Relaxed crystal structures

LuHfF7 (P21/c), relaxed in r2SCAN:
{"group": "P2_1/c", "cell": {"a": 8.848, "b": 5.586, "c": 11.927, "beta": 117.57}, "sites": [["Lu", "4e", 0.1844, 0.2427, 0.2668], ["Hf", "4e", 0.2724, 0.7435, 0.0448], ["F", "4e", 0.0191, 0.742, 0.9419], ["F", "4e", 0.0303, 0.5785, 0.7345], ["F", "4e", 0.2543, 0.5358, 0.1762], ["F", "4e", 0.2695, 0.0193, 0.1504], ["F", "4e", 0.2746, 0.057, 0.4523], ["F", "4e", 0.2876, 0.5381, 0.4182], ["F", "4e", 0.4737, 0.2273, 0.3609]]}

LaHfF7 (P21/c), relaxed in r2SCAN:
{"group": "P2_1/c", "cell": {"a": 9.394, "b": 5.828, "c": 12.635, "beta": 118.22}, "sites": [["La", "4e", 0.1879, 0.2417, 0.2653], ["Hf", "4e", 0.2739, 0.7451, 0.0435], ["F", "4e", 0.0332, 0.7375, 0.9457], ["F", "4e", 0.036, 0.5954, 0.7319], ["F", "4e", 0.2574, 0.5467, 0.1674], ["F", "4e", 0.2682, 0.0169, 0.1382], ["F", "4e", 0.2836, 0.0381, 0.4563], ["F", "4e", 0.2858, 0.5484, 0.4215], ["F", "4e", 0.4849, 0.2346, 0.3624]]}

AlHfF7 (P21/c), relaxed in r2SCAN:
{"group": "P2_1/c", "cell": {"a": 8.28, "b": 5.183, "c": 10.925, "beta": 118.3}, "sites": [["Hf", "4e", 0.1952, 0.2438, 0.2638], ["Al", "4e", 0.2724, 0.7446, 0.0404], ["F", "4e", 0.0266, 0.7389, 0.9429], ["F", "4e", 0.0273, 0.5993, 0.7248], ["F", "4e", 0.2565, 0.5395, 0.1698], ["F", "4e", 0.2685, 0.014, 0.1433], ["F", "4e", 0.2768, 0.0455, 0.4483], ["F", "4e", 0.2901, 0.5457, 0.4163], ["F", "4e", 0.4833, 0.2302, 0.3606]]}

AlHfF7 (Pnma), relaxed in r2SCAN:
{"group": "Pnma", "cell": {"a": 9.428, "b": 9.423, "c": 4.953}, "sites": [["Al", "4a", 0, 0, 0], ["Hf", "4c", 0.1824, 0.25, 0.4801], ["F", "4c", 0.2759, 0.25, 0.1334], ["F", "8d", 0.0498, 0.1107, 0.279], ["F", "8d", 0.0957, 0.1141, 0.7734], ["F", "8d", 0.1585, 0.605, 0.0595]]}

SrTaF7 (P21/m), relaxed in r2SCAN:
{"group": "P2_1/m", "cell": {"a": 4.875, "b": 7.219, "c": 6.718, "beta": 94.31}, "sites": [["Sr", "2e", 0.9685, 0.25, 0.1833], ["Ta", "2e", 0.5357, 0.25, 0.7184], ["F", "4f", 0.8078, 0.0759, 0.8587], ["F", "4f", 0.324, 0.0264, 0.7156], ["F", "2e", 0.4165, 0.25, 0.9947], ["F", "2e", 0.8329, 0.25, 0.5457], ["F", "2e", 0.3509, 0.25, 0.4488]]}

AlZrF7 (P21/c), relaxed in r2SCAN:
{"group": "P2_1/c", "cell": {"a": 8.314, "b": 5.199, "c": 10.967, "beta": 118.34}, "sites": [["Zr", "4e", 0.1954, 0.2438, 0.2637], ["Al", "4e", 0.2724, 0.7447, 0.0403], ["F", "4e", 0.0274, 0.7387, 0.9432], ["F", "4e", 0.0274, 0.6014, 0.7243], ["F", "4e", 0.2567, 0.5401, 0.1693], ["F", "4e", 0.2684, 0.0138, 0.1423], ["F", "4e", 0.2771, 0.0446, 0.4485], ["F", "4e", 0.2901, 0.547, 0.4164], ["F", "4e", 0.4841, 0.2302, 0.3608]]}

InZrF7 (P21/c), relaxed in r2SCAN:
{"group": "P2_1/c", "cell": {"a": 8.715, "b": 5.507, "c": 11.719, "beta": 117.77}, "sites": [["Zr", "4e", 0.1912, 0.2464, 0.267], ["In", "4e", 0.2687, 0.7429, 0.0403], ["F", "4e", 0.0029, 0.7463, 0.9315], ["F", "4e", 0.0227, 0.5756, 0.7348], ["F", "4e", 0.2593, 0.5193, 0.1809], ["F", "4e", 0.2692, 0.0093, 0.1655], ["F", "4e", 0.2551, 0.0805, 0.4424], ["F", "4e", 0.2875, 0.5344, 0.4064], ["F", "4e", 0.4659, 0.2187, 0.3632]]}

RhHfF7 (P21/c), relaxed in r2SCAN:
{"group": "P2_1/c", "cell": {"a": 8.46, "b": 5.318, "c": 11.395, "beta": 117.44}, "sites": [["Hf", "4e", 0.1932, 0.2451, 0.2643], ["Rh", "4e", 0.2673, 0.7429, 0.0388], ["F", "4e", 0.0074, 0.7448, 0.9385], ["F", "4e", 0.0258, 0.5819, 0.7315], ["F", "4e", 0.2515, 0.5417, 0.1783], ["F", "4e", 0.2747, 0.0322, 0.1492], ["F", "4e", 0.2661, 0.0692, 0.4439], ["F", "4e", 0.2923, 0.5439, 0.4072], ["F", "4e", 0.4707, 0.2241, 0.3565]]}

AlThF7 (P212121), relaxed in r2SCAN:
{"group": "P2_12_12_1", "cell": {"a": 8.984, "b": 5.233, "c": 10.602}, "sites": [["Th", "4a", 0.1831, 0.2409, 0.8074], ["Al", "4a", 0.0166, 0.2645, 0.4572], ["F", "4a", 0.134, 0.3036, 0.5953], ["F", "4a", 0.3954, 0.2421, 0.6755], ["F", "4a", 0.3629, 0.5189, 0.8739], ["F", "4a", 0.3673, -0.0101, 0.8968], ["F", "4a", 0.0928, 0.5379, 0.9557], ["F", "4a", 0.0894, 0.0314, 0.9806], ["F", "4a", 0.9212, 0.3542, 0.7663]]}
